Relaxed structures from a DFT study of the I2 stacking fault on (0001) in a random hcp Ru0.75Re0.25 alloy

They can include metastable forms and reference structures, such as a clean host or a free molecule. Learned potentials proposed many of the starting structures, and made any amorphous part.

The alloy (18 Re and 54 Ru atoms), relaxed in r2SCAN:
72
Lattice="8.1694 -4.7166 0 0 9.4332 0 -1.3616 -0.7861 12.9565" pbc="T T T"
Ru 4.075 -2.368 1.069
Ru 6.804 -2.352 1.105
Ru 0.005 0.007 1.092
Re 2.691 0.029 1.097
Re 5.469 0.001 1.098
Ru 1.358 2.359 1.108
Ru 4.093 2.362 1.097
Ru 6.809 2.352 1.12
Ru -0.022 4.711 1.091
Ru 2.743 4.719 1.102
Re 5.447 4.713 1.088
Ru 1.362 7.057 1.105
Ru 6.809 -3.926 3.242
Ru 5.452 -1.578 3.233
Ru 1.352 0.787 3.241
Ru 4.093 0.775 3.237
Ru -0.003 3.148 3.241
Ru 2.724 3.14 3.245
Ru 5.438 3.152 3.223
Re 1.36 5.493 3.231
Ru -0.005 7.867 3.249
Re 2.724 -1.572 3.25
Ru 6.804 0.792 3.256
Re 4.092 5.503 3.262
Ru 4.091 -2.362 5.381
Ru 6.809 -2.356 5.37
Ru 0.001 0.006 5.39
Re 2.717 0.014 5.357
Ru 5.444 -0.01 5.379
Ru 1.353 2.368 5.358
Ru 4.081 2.353 5.384
Re 6.786 2.352 5.351
Ru -0.004 4.724 5.364
Ru 2.734 4.711 5.38
Ru 5.46 4.717 5.366
Re 1.354 7.064 5.38
Ru 2.725 -1.569 7.535
Ru 5.456 -1.578 7.538
Ru 1.364 0.785 7.536
Re 2.706 3.129 7.543
Ru 5.444 3.147 7.526
Ru -0.009 3.154 7.535
Ru 1.353 5.497 7.529
Ru 4.102 5.499 7.545
Ru -0.013 7.862 7.542
Ru 6.813 -3.922 7.552
Re 4.083 0.781 7.56
Re 6.821 0.793 7.569
Ru 4.08 -2.363 9.674
Ru 6.821 -2.355 9.669
Re 0.009 0.008 9.687
Ru 2.719 0.001 9.664
Ru 5.453 -0.005 9.667
Ru 1.338 2.372 9.666
Ru 4.087 2.366 9.673
Ru 6.79 2.355 9.655
Ru 0.001 4.712 9.683
Re 2.744 4.721 9.669
Ru 5.453 4.707 9.666
Re 1.373 7.082 9.661
Ru 6.81 -3.919 11.794
Re 2.724 -1.558 11.818
Ru 5.43 -1.605 11.824
Ru 1.37 0.786 11.829
Ru 4.093 0.786 11.799
Ru 6.827 0.804 11.794
Ru -0.004 3.141 11.826
Re 2.704 3.101 11.801
Ru 5.446 3.157 11.84
Ru 1.357 5.516 11.839
Re 4.12 5.519 11.821
Ru -0.011 7.836 11.803

The alloy (18 Re and 54 Ru atoms), relaxed in r2SCAN:
72
Lattice="8.1694 -4.7166 0 0 9.4332 0 0 -1.5722 12.9587" pbc="T T T"
Re 6.824 -3.914 1.037
Ru 2.727 -1.572 1.009
Ru 5.463 -1.566 1.032
Ru 8.161 -1.569 1.003
Ru 1.373 0.777 0.997
Re 4.075 0.816 1.042
Re 6.83 0.786 0.991
Ru 2.721 3.146 1.008
Ru 5.438 3.144 1.008
Ru 8.16 3.141 1
Ru 1.35 5.51 1.027
Ru 4.089 5.512 1.026
Ru 6.802 -2.373 3.238
Re 4.093 -2.315 3.222
Ru 2.733 -0.027 3.243
Ru 5.439 -0.007 3.245
Ru 6.823 2.392 3.243
Re 2.686 4.68 3.221
Ru 8.141 -4.738 3.258
Ru 1.362 2.381 3.27
Ru 4.076 2.36 3.265
Ru 0.013 4.702 3.275
Re 5.466 4.688 3.266
Ru 1.357 7.076 3.268
Ru 5.444 -3.152 5.387
Ru 1.364 -0.782 5.411
Re 4.079 -0.775 5.404
Ru 6.803 -0.792 5.425
Ru 0.003 1.574 5.391
Ru 2.711 1.574 5.392
Ru 5.445 1.568 5.405
Re 8.15 1.562 5.378
Ru 1.363 3.943 5.394
Ru 4.092 3.941 5.407
Ru 6.816 3.934 5.417
Re 2.724 6.284 5.407
Ru 4.089 -2.36 7.533
Ru 6.815 -2.367 7.526
Ru 0.003 0.007 7.532
Ru 2.726 0.002 7.521
Re 5.443 -0.004 7.535
Re 4.068 2.341 7.529
Ru 1.351 2.366 7.523
Ru 6.806 2.36 7.519
Re 0.016 4.722 7.542
Ru 2.708 4.714 7.518
Ru 5.464 4.715 7.533
Ru 1.353 7.074 7.532
Ru 5.452 -3.147 9.693
Re 1.371 -0.772 9.708
Ru 4.079 -0.788 9.697
Ru 6.811 -0.788 9.701
Ru 0.018 1.574 9.688
Ru 2.702 1.587 9.698
Ru 5.45 1.579 9.691
Ru 8.15 1.571 9.681
Ru 1.358 3.919 9.709
Re 4.102 3.937 9.688
Ru 6.816 3.918 9.707
Re 2.731 6.29 9.698
Re 4.077 -2.36 11.826
Ru 6.814 -2.367 11.829
Ru 0.003 0.005 11.829
Ru 2.735 -0.008 11.827
Ru 5.446 -0.011 11.826
Re 4.088 2.345 11.831
Ru 1.353 2.365 11.84
Ru 6.8 2.367 11.846
Ru 0.002 4.722 11.813
Ru 2.712 4.714 11.822
Re 5.46 4.705 11.821
Ru 1.361 7.078 11.809

The alloy (18 Re and 54 Ru atoms), relaxed in r2SCAN:
72
Lattice="8.1694 -4.7166 0 0 9.4332 0 1.3616 -0.7861 12.9579" pbc="T T T"
Re 6.82 -3.933 1.021
Ru 5.454 -1.562 1.041
Ru 8.17 -1.563 1.029
Ru 1.37 0.779 1.027
Re 4.084 0.786 1.02
Re 6.813 0.775 1.016
Ru 5.445 3.149 1.028
Ru 8.163 3.144 1.025
Ru 2.72 3.151 1.03
Ru 1.354 5.501 1.02
Ru 4.089 5.495 1.014
Ru 2.718 7.862 1.021
Re 5.481 -3.159 3.178
Ru 8.148 -3.146 3.153
Re 4.061 -0.751 3.164
Ru 6.822 -0.79 3.196
Ru 8.197 1.546 3.164
Ru 2.737 1.554 3.164
Ru 5.433 1.566 3.171
Ru 4.106 3.92 3.155
Ru 1.36 3.954 3.165
Ru 6.794 3.958 3.169
Re 2.683 6.263 3.174
Ru 1.362 8.642 3.183
Ru 8.19 -4.717 5.419
Ru 6.788 -2.339 5.404
Ru 2.716 0.01 5.426
Re 5.472 0.012 5.395
Ru 8.17 -0.003 5.426
Ru 6.811 2.337 5.414
Ru 1.366 2.356 5.421
Ru 4.067 2.377 5.405
Ru 2.739 4.723 5.403
Ru 5.447 4.714 5.427
Re 4.095 7.048 5.42
Re 1.328 7.106 5.385
Ru 4.094 0.793 7.543
Ru 8.166 3.146 7.55
Ru 2.712 3.15 7.549
Ru 6.824 -3.932 7.56
Ru 5.445 -1.573 7.569
Ru 8.173 -1.58 7.554
Ru 1.36 0.79 7.564
Re 6.802 0.776 7.559
Re 5.432 3.132 7.555
Re 1.374 5.514 7.559
Ru 4.071 5.5 7.551
Ru 2.72 7.854 7.551
Re 4.09 -2.356 9.683
Ru 6.811 -2.357 9.68
Re 2.729 0.009 9.681
Ru 5.438 -0.003 9.691
Ru 8.179 -0.003 9.686
Ru 1.376 2.364 9.673
Ru 4.064 2.369 9.683
Ru 6.812 2.364 9.679
Ru 2.719 4.703 9.694
Re 5.46 4.72 9.668
Ru 8.174 4.706 9.693
Ru 1.345 7.077 9.679
Ru 2.719 -1.57 11.848
Ru 6.81 0.785 11.842
Re 6.821 -3.936 11.853
Re 5.434 -1.576 11.856
Ru 8.177 -1.585 11.85
Ru 1.37 0.799 11.85
Ru 4.088 0.787 11.86
Ru 2.712 3.149 11.872
Re 5.441 3.125 11.854
Ru 8.161 3.146 11.875
Ru 1.362 5.511 11.852
Ru 4.075 5.505 11.856

The alloy (18 Re and 54 Ru atoms), relaxed in r2SCAN:
72
Lattice="8.1694 -4.7166 0 0 9.4332 0 -1.3616 0.7861 12.9589" pbc="T T T"
Ru 1.37 0.777 1.037
Re 6.815 0.766 1.049
Ru 5.436 3.154 1.049
Ru 1.356 5.498 1.048
Ru 4.092 5.485 1.043
Ru 2.71 7.857 1.047
Re 6.83 -3.932 1.064
Ru 5.458 -1.565 1.05
Re 4.084 0.796 1.069
Ru 0 3.154 1.058
Ru 2.718 3.158 1.055
Ru -0.008 7.864 1.056
Re 5.446 -3.144 3.189
Re 4.073 -0.786 3.168
Ru 6.818 -0.786 3.197
Ru 0.009 1.584 3.181
Ru 2.712 1.573 3.18
Ru 5.458 1.566 3.174
Ru 1.359 3.932 3.178
Ru 4.084 3.919 3.173
Ru 6.8 3.931 3.171
Ru -0.002 6.301 3.171
Re 2.722 6.284 3.191
Ru 1.351 8.648 3.188
Ru 6.807 -3.912 5.303
Ru 5.441 -1.557 5.339
Ru 1.363 0.78 5.33
Re 4.089 0.818 5.314
Ru 6.807 0.789 5.311
Ru 0.003 3.123 5.331
Ru 2.723 3.159 5.33
Ru 1.361 5.514 5.313
Ru 4.087 5.503 5.323
Re -0.012 7.862 5.325
Ru 5.456 3.136 5.357
Re 2.724 7.832 5.355
Ru 5.454 4.706 7.55
Ru 1.343 7.059 7.534
Ru 6.812 -2.365 7.585
Ru 0.002 0.01 7.569
Ru 2.727 -0.003 7.567
Ru 5.443 0.033 7.566
Ru 1.369 2.35 7.556
Re 4.085 2.347 7.562
Re 6.826 2.349 7.596
Ru -0.015 4.709 7.569
Re 2.706 4.734 7.567
Ru 4.086 7.062 7.572
Re 1.366 -0.784 9.711
Ru 4.084 -0.783 9.71
Ru 6.817 -0.783 9.701
Re 0.007 1.577 9.702
Ru 2.721 1.569 9.726
Ru 5.45 1.577 9.719
Ru 1.347 3.938 9.707
Ru 4.084 3.936 9.699
Ru 6.794 3.933 9.711
Ru 0.005 6.277 9.721
Re 2.731 6.292 9.722
Ru 5.454 6.274 9.722
Re 4.101 -2.364 11.846
Ru 6.816 -2.346 11.838
Ru -0.005 0.002 11.824
Re 2.71 0.001 11.835
Ru 5.458 -0.009 11.834
Ru 4.09 2.354 11.844
Ru 6.812 2.365 11.839
Ru -0.007 4.718 11.844
Re 2.72 4.694 11.826
Ru 1.363 2.354 11.85
Ru 5.434 4.721 11.85
Ru 1.353 7.077 11.862

The alloy (18 Re and 54 Ru atoms), relaxed in r2SCAN:
72
Lattice="8.1694 -4.7166 0 0 9.4332 0 0 1.5722 12.9589" pbc="T T T"
Ru 5.465 -1.563 1.044
Ru 8.167 -1.561 1.044
Ru 1.367 0.774 1.021
Re 6.818 0.766 1.014
Ru 2.719 3.155 1.045
Ru 5.436 3.151 1.043
Ru 1.358 5.501 1.035
Ru 4.093 5.489 1.028
Re 6.825 5.506 1.037
Ru 2.709 7.856 1.048
Re 4.082 0.8 1.054
Ru 8.163 3.147 1.05
Re 4.082 -0.79 3.189
Ru 6.823 -0.785 3.217
Ru 0.007 1.579 3.215
Ru 2.71 1.573 3.203
Ru 5.458 1.565 3.209
Ru 8.166 1.58 3.211
Ru 1.359 3.933 3.207
Ru 4.085 3.923 3.206
Ru 6.802 3.934 3.195
Re 2.714 6.28 3.21
Re 5.457 6.286 3.215
Ru 1.351 8.656 3.218
Ru 5.456 -1.57 5.338
Ru 8.166 -1.571 5.349
Ru 1.364 0.788 5.341
Re 4.079 0.801 5.325
Ru 6.807 0.786 5.34
Ru 2.733 3.147 5.332
Re 8.157 3.138 5.344
Ru 1.36 5.515 5.335
Ru 4.091 5.5 5.323
Ru 6.818 5.512 5.324
Re 2.708 7.848 5.344
Ru 5.431 3.145 5.358
Ru 4.105 -0.777 7.484
Ru 6.797 -0.77 7.472
Ru 0.008 1.553 7.481
Ru 2.743 1.585 7.489
Re 5.445 1.56 7.512
Ru 1.356 3.915 7.465
Re 4.068 3.943 7.481
Ru 6.82 3.933 7.468
Re 0.03 6.277 7.501
Ru 2.711 6.272 7.49
Ru 5.457 6.285 7.478
Ru 1.339 8.653 7.488
Ru 6.799 -2.374 9.749
Re 2.733 -0.001 9.723
Ru 5.438 0.008 9.712
Re 1.359 2.365 9.709
Ru 4.083 2.374 9.733
Ru 6.814 2.36 9.717
Ru 0.022 4.711 9.719
Ru 2.705 4.716 9.739
Ru 5.44 4.734 9.707
Ru 8.158 4.721 9.727
Ru 1.358 7.07 9.725
Re 4.085 7.074 9.696
Re 5.45 -1.585 11.866
Ru 1.355 0.788 11.862
Re 4.07 0.787 11.867
Ru 6.817 0.778 11.86
Ru 2.718 3.135 11.869
Ru 5.456 3.142 11.884
Ru 0.011 3.153 11.874
Ru 1.36 5.505 11.867
Re 4.084 5.482 11.868
Ru 6.795 5.502 11.866
Ru 0.003 7.871 11.883
Ru 2.721 7.859 11.87

The alloy (18 Re and 54 Ru atoms), relaxed in r2SCAN:
72
Lattice="8.1694 -4.7166 0 0 9.4332 0 1.3616 0.7861 12.959" pbc="T T T"
Ru 5.458 -1.564 1.057
Ru 8.165 -1.565 1.069
Ru 1.369 0.778 1.06
Re 4.08 0.792 1.068
Re 6.813 0.768 1.058
Ru 8.165 3.148 1.072
Ru 2.726 3.152 1.071
Ru 5.436 3.155 1.072
Ru 1.362 5.502 1.063
Ru 4.096 5.488 1.064
Re 6.82 5.512 1.056
Ru 2.711 7.859 1.081
Ru 8.179 -3.136 3.192
Re 4.082 -0.791 3.186
Ru 6.821 -0.79 3.197
Ru 2.711 1.574 3.196
Ru 5.456 1.568 3.194
Ru 8.17 1.58 3.202
Ru 1.355 3.938 3.195
Ru 4.084 3.926 3.199
Ru 6.805 3.936 3.189
Re 2.717 6.279 3.184
Re 5.456 6.284 3.206
Ru 1.351 8.657 3.198
Ru 6.815 5.506 5.35
Ru 5.454 -1.573 5.373
Ru 8.172 -1.565 5.373
Ru 1.361 0.789 5.372
Re 4.078 0.797 5.351
Ru 6.806 0.773 5.363
Ru 5.441 3.141 5.377
Re 8.149 3.141 5.364
Ru 2.72 3.151 5.362
Ru 1.362 5.51 5.36
Ru 4.095 5.503 5.366
Re 2.714 7.849 5.38
Ru 8.172 -3.143 7.492
Ru 4.087 -0.791 7.483
Ru 6.814 -0.791 7.491
Ru 2.723 1.575 7.492
Re 5.441 1.568 7.503
Re 8.175 1.583 7.511
Ru 1.358 3.933 7.494
Re 4.071 3.922 7.482
Ru 6.805 3.929 7.492
Ru 2.717 6.282 7.497
Ru 5.455 6.284 7.493
Ru 1.357 8.65 7.491
Ru 8.183 -1.6 9.632
Ru 4.083 0.794 9.626
Ru 6.798 0.798 9.644
Ru 8.166 3.129 9.621
Ru 2.718 3.159 9.63
Re 4.086 5.528 9.639
Ru 6.803 5.509 9.638
Re 2.734 7.862 9.636
Ru 5.454 -1.568 9.657
Re 1.356 0.811 9.653
Ru 5.455 3.148 9.656
Ru 1.36 5.491 9.65
Re 6.823 -2.359 11.86
Ru 2.708 -0.014 11.865
Re 5.416 0.014 11.87
Ru 8.179 -0.019 11.871
Ru 1.367 2.357 11.885
Ru 4.102 2.356 11.883
Ru 6.825 2.36 11.889
Ru 2.724 4.723 11.877
Re 5.443 4.674 11.88
Ru 8.151 4.731 11.894
Ru 1.374 7.071 11.893
Ru 4.072 7.072 11.882
